Relaxed structures: NaLaBiI

In NaLaBiI, every La atom was replaced by Y, Nd or Lu. Each began in the structure of NaLaBiI, and the atoms and the lattice relaxed within its symmetry.

NaYBiI (P4/mmm), held on the lattice of NaLaBiI, relaxed in PBE (VASP):
{"group": "P4/mmm", "cell": {"a": 4.654, "c": 6.693}, "sites": [["Bi", "1c", 0.5, 0.5, 0], ["I", "1b", 0, 0, 0.5], ["Na", "1d", 0.5, 0.5, 0.5], ["Y", "1a", 0, 0, 0]]}
